Relaxed structures: Pnma Ba3GeO(010) on Pm-3m SrTiO3(100)

1 cell of Ba3GeO(010) on 4 of SrTiO3(100), with [100] along [010]; the film is strained by +4.0% and +2.9% in the plane and −2.4% along its normal. The learned potential PET-MAD placed the film on the substrate, for up to three pairs of terminations. DFT then relaxed up to 6 Å on each side of the interface, with the rest of the substrate held and the rest of the film rigid, and the same atoms of each slab alone.

The interface (30 Ba, 10 Ge, 70 O, 20 Sr and 20 Ti atoms), relaxed in r2SCAN+rVV10:
150
Lattice="7.804 0 0 0 7.804 0 0 0 60.48" pbc="T T F"
O 1.948 1.948 7.789
O 5.85 1.948 7.789
O 1.948 5.85 7.789
O 5.85 5.85 7.789
Sr 0.004 0.002 7.998
Sr 3.906 0.002 7.998
Sr 0.004 3.904 7.998
Sr 3.906 3.904 7.998
O 3.901 1.949 9.736
O 7.803 1.949 9.736
Ti 1.952 1.952 9.69
Ti 5.854 1.952 9.69
O 1.95 3.9 9.735
O 5.852 3.9 9.735
Ti 1.952 5.854 9.69
O 3.901 5.851 9.736
Ti 5.854 5.854 9.69
O 7.803 5.851 9.736
O 1.95 7.802 9.735
O 5.852 7.802 9.735
Sr 0.002 0.001 11.743
Sr 3.904 0.001 11.743
O 1.95 1.949 11.701
O 5.852 1.949 11.701
Sr 0.002 3.903 11.743
Sr 3.904 3.903 11.743
O 1.95 5.851 11.701
O 5.852 5.851 11.701
O 1.951 0 13.636
O 5.853 0 13.636
O 0 1.951 13.636
Ti 1.951 1.951 13.636
O 3.902 1.951 13.636
Ti 5.853 1.951 13.636
O 1.951 3.902 13.636
O 5.853 3.902 13.636
O 0 5.853 13.636
Ti 1.951 5.853 13.636
O 3.902 5.853 13.636
Ti 5.853 5.853 13.636
Sr 0 0 15.587
Sr 3.902 0 15.587
O 1.951 1.951 15.587
O 5.853 1.951 15.587
Sr 0 3.902 15.587
Sr 3.902 3.902 15.587
O 1.951 5.853 15.587
O 5.853 5.853 15.587
O 1.951 0 17.538
O 5.853 0 17.538
O 0 1.951 17.538
Ti 1.951 1.951 17.538
O 3.902 1.951 17.538
Ti 5.853 1.951 17.538
O 1.951 3.902 17.538
O 5.853 3.902 17.538
O 0 5.853 17.538
Ti 1.951 5.853 17.538
O 3.902 5.853 17.538
Ti 5.853 5.853 17.538
Sr 0 0 19.489
Sr 3.902 0 19.489
O 1.951 1.951 19.489
O 5.853 1.951 19.489
Sr 0 3.902 19.489
Sr 3.902 3.902 19.489
O 1.951 5.853 19.489
O 5.853 5.853 19.489
Ti 1.946 1.957 21.387
Ti 5.851 1.969 21.389
O 1.937 3.889 21.429
O 5.871 3.901 21.378
O 3.913 5.842 21.447
Ti 5.85 5.845 21.392
O 7.796 5.872 21.449
O 1.968 0.006 21.462
O 5.84 0.001 21.533
O 0 1.927 21.453
O 3.903 1.959 21.469
Ti 1.95 5.857 21.47
O 1.933 1.981 23.421
O 5.869 2.127 23.42
Sr 0.058 3.961 23.416
Sr 3.834 3.951 23.415
O 5.86 5.691 23.413
O 1.956 5.802 23.377
Sr 0.04 7.767 23.41
Sr 3.854 7.775 23.413
O 1.966 0.006 25.232
Ti 1.916 1.932 25.243
Ti 5.841 1.958 25.193
Ti 5.85 5.936 25.217
O 5.858 7.802 25.171
O 3.943 5.79 25.328
O 7.783 5.806 25.336
O 3.932 1.959 25.449
O 1.956 3.813 25.429
O 7.791 1.946 25.483
Ti 1.957 5.982 25.505
O 5.868 3.856 25.678
O 1.979 5.751 27.292
Ba 3.852 3.932 27.399
Ba 0.051 4.056 27.428
Ba 2.331 6.737 29.534
Ba 6.237 1.155 29.563
Ge 1.905 2.141 29.724
Ge 5.845 5.75 29.728
Ba 3.933 3.658 31.768
Ba 0.059 4.145 31.785
O 6.102 1.808 32.095
O 2.194 5.902 32.221
Ba 0.527 0.255 32.596
Ba 4.438 7.484 32.582
Ge 2.47 1.887 34.815
Ba 5.936 2.51 34.815
Ba 2.066 5.24 34.814
Ge 6.349 5.844 34.812
Ba 0.529 0.261 37.034
Ba 4.441 7.48 37.044
O 6.093 1.922 37.428
O 2.194 5.824 37.426
Ba 3.846 3.585 37.818
Ba 7.753 4.165 37.807
Ba 6.247 1.335 40.036
Ge 1.903 1.964 40.036
Ge 5.839 5.796 40.04
Ba 2.321 6.416 40.037
Ba 3.852 3.588 42.256
Ba 7.757 4.157 42.263
O 6.092 1.919 42.646
O 2.191 5.828 42.649
Ba 0.527 0.255 43.041
Ba 4.438 7.484 43.027
Ge 2.47 1.887 45.26
Ba 5.936 2.51 45.26
Ba 2.066 5.24 45.258
Ge 6.349 5.844 45.257
Ba 0.529 0.261 47.479
Ba 4.441 7.48 47.489
O 2.169 5.925 47.881
O 6.072 1.825 47.961
Ba 3.824 3.643 48.306
Ba 7.781 4.221 48.286
Ge 5.762 5.741 50.395
Ba 6.3 1.185 50.465
Ge 1.762 2.196 50.472
Ba 2.392 6.764 50.644
Ba 3.76 3.825 52.543
Ba 0.017 4.336 52.618
O 2.057 5.384 52.655

The strained slab of Pnma Ba3GeO(010) alone (30 Ba, 10 Ge and 10 O atoms), relaxed in r2SCAN+rVV10:
50
Lattice="7.804 0 0 0 7.804 0 0 0 38.4" pbc="T T F"
O 2.088 5.368 6.537
Ba 0.029 4.365 6.591
Ba 3.788 3.816 6.684
Ba 2.384 6.736 8.589
Ba 6.285 1.214 8.791
Ge 1.796 2.203 8.765
Ge 5.8 5.735 8.834
Ba 3.868 3.656 10.937
Ba 0.025 4.205 10.953
O 6.104 1.815 11.277
O 2.198 5.904 11.359
Ba 4.456 7.478 11.749
Ba 0.544 0.25 11.763
Ge 2.487 1.882 13.982
Ba 5.954 2.505 13.982
Ba 2.083 5.235 13.981
Ge 6.367 5.839 13.979
Ba 0.547 0.256 16.201
Ba 4.458 7.475 16.211
O 6.11 1.916 16.595
O 2.212 5.819 16.593
Ba 3.863 3.579 16.985
Ba 7.771 4.16 16.974
Ba 6.265 1.33 19.204
Ge 1.921 1.959 19.204
Ge 5.857 5.791 19.207
Ba 2.338 6.411 19.204
Ba 3.869 3.583 21.423
Ba 7.775 4.152 21.43
O 6.11 1.914 21.813
O 2.209 5.822 21.817
Ba 0.544 0.25 22.208
Ba 4.456 7.478 22.194
Ge 2.487 1.882 24.427
Ba 5.954 2.505 24.427
Ba 2.083 5.235 24.426
Ge 6.367 5.839 24.424
Ba 0.547 0.256 26.646
Ba 4.458 7.475 26.656
O 2.187 5.92 27.049
O 6.09 1.82 27.128
Ba 3.842 3.638 27.473
Ba 7.799 4.215 27.453
Ba 6.318 1.18 29.632
Ge 1.78 2.191 29.639
Ge 5.78 5.736 29.563
Ba 2.41 6.759 29.811
Ba 3.778 3.82 31.71
Ba 0.035 4.331 31.785
O 2.075 5.379 31.822

The interface (30 Ba, 10 Ge, 70 O, 20 Sr and 20 Ti atoms), relaxed in r2SCAN+rVV10:
150
Lattice="7.804 0 0 0 7.804 0 0 0 60.48" pbc="T T F"
O 1.989 0.034 7.665
O 5.891 0.034 7.665
O 0.046 1.979 7.671
O 3.948 1.979 7.671
O 1.989 3.936 7.665
O 5.891 3.936 7.665
O 0.046 5.881 7.671
O 3.948 5.881 7.671
Ti 1.89 1.905 7.759
Ti 5.792 1.905 7.759
Ti 1.89 5.807 7.759
Ti 5.792 5.807 7.759
Sr 3.867 3.886 9.499
Sr 7.769 3.886 9.499
Sr 3.867 7.788 9.499
Sr 7.769 7.788 9.499
O 1.97 1.957 9.6
O 5.872 1.957 9.6
O 1.97 5.859 9.6
O 5.872 5.859 9.6
O 0.022 1.952 11.55
O 3.924 1.952 11.55
O 0.022 5.854 11.55
O 3.924 5.854 11.55
O 1.979 0.001 11.551
O 5.881 0.001 11.551
Ti 1.908 1.948 11.567
Ti 5.81 1.948 11.567
O 1.979 3.902 11.551
O 5.881 3.902 11.551
Ti 1.908 5.85 11.567
Ti 5.81 5.85 11.567
Sr 0 0 13.489
Sr 3.902 0 13.489
O 1.951 1.951 13.489
O 5.853 1.951 13.489
Sr 0 3.902 13.489
Sr 3.902 3.902 13.489
O 1.951 5.853 13.489
O 5.853 5.853 13.489
O 1.951 0 15.44
O 5.853 0 15.44
O 0 1.951 15.44
Ti 1.951 1.951 15.44
O 3.902 1.951 15.44
Ti 5.853 1.951 15.44
O 1.951 3.902 15.44
O 5.853 3.902 15.44
O 0 5.853 15.44
Ti 1.951 5.853 15.44
O 3.902 5.853 15.44
Ti 5.853 5.853 15.44
Sr 0 0 17.391
Sr 3.902 0 17.391
O 1.951 1.951 17.391
O 5.853 1.951 17.391
Sr 0 3.902 17.391
Sr 3.902 3.902 17.391
O 1.951 5.853 17.391
O 5.853 5.853 17.391
O 1.951 0 19.342
O 5.853 0 19.342
O 0 1.951 19.342
Ti 1.951 1.951 19.342
O 3.902 1.951 19.342
Ti 5.853 1.951 19.342
O 1.951 3.902 19.342
O 5.853 3.902 19.342
O 0 5.853 19.342
Ti 1.951 5.853 19.342
O 3.902 5.853 19.342
Ti 5.853 5.853 19.342
Sr 3.906 7.803 21.243
Sr 7.802 0.001 21.251
O 1.917 1.971 21.3
O 5.886 1.961 21.3
Sr 0.001 3.907 21.254
Sr 3.902 3.908 21.251
O 1.942 5.832 21.269
O 5.861 5.842 21.269
O 1.951 0.01 23.194
O 5.856 0.01 23.22
O 3.902 1.96 23.208
O 0 5.873 23.221
O 3.902 5.852 23.182
Ti 1.953 1.957 23.287
Ti 5.854 1.964 23.291
O 1.954 3.895 23.286
O 5.852 3.896 23.267
Ti 1.947 5.865 23.264
Ti 5.86 5.854 23.268
O 0 1.948 23.359
Sr 3.909 7.765 24.922
Sr 3.894 3.996 25.002
Sr 7.792 7.731 25.025
Sr 0.028 4.002 25.104
O 1.982 5.915 25.143
O 5.818 5.883 25.146
O 2.069 1.861 25.252
O 5.731 1.901 25.257
O 0.107 3.516 27.467
Ba 1.911 1.966 27.829
Ba 5.908 2.252 27.824
Ba 0.327 4.793 29.62
Ge 7.663 0.198 29.82
Ba 4.221 7.053 29.818
Ge 3.824 3.864 29.894
Ba 1.856 1.722 31.983
Ba 5.815 2.237 32.004
O 4.089 7.679 32.309
O 0.175 3.934 32.392
Ba 2.419 5.53 32.777
Ba 6.312 6.105 32.791
Ba 3.917 0.556 35.01
Ba 0.046 3.287 35.009
Ge 4.33 3.891 35.007
Ge 0.451 7.737 35.01
Ba 2.422 5.527 37.239
Ba 6.314 6.112 37.229
O 0.175 3.87 37.621
O 4.074 7.772 37.623
Ba 1.827 1.631 38.012
Ba 5.734 2.212 38.002
Ge 7.688 0.01 40.231
Ge 3.82 3.843 40.235
Ba 0.302 4.463 40.232
Ba 4.229 7.185 40.231
Ba 1.833 1.634 42.45
Ba 5.738 2.204 42.458
O 0.172 3.874 42.844
O 4.073 7.77 42.841
Ba 2.419 5.53 43.222
Ba 6.312 6.105 43.236
Ba 3.917 0.556 45.455
Ba 0.046 3.287 45.453
Ge 4.33 3.891 45.452
Ge 0.451 7.737 45.454
Ba 2.422 5.527 47.684
Ba 6.314 6.112 47.673
O 0.15 3.972 48.076
O 4.053 7.676 48.156
Ba 1.805 1.69 48.501
Ba 5.762 2.267 48.481
Ge 3.743 3.787 50.59
Ge 7.548 0.243 50.667
Ba 4.281 7.035 50.659
Ba 0.373 4.811 50.839
Ba 1.741 1.871 52.738
Ba 5.802 2.383 52.813
O 0.038 3.431 52.85
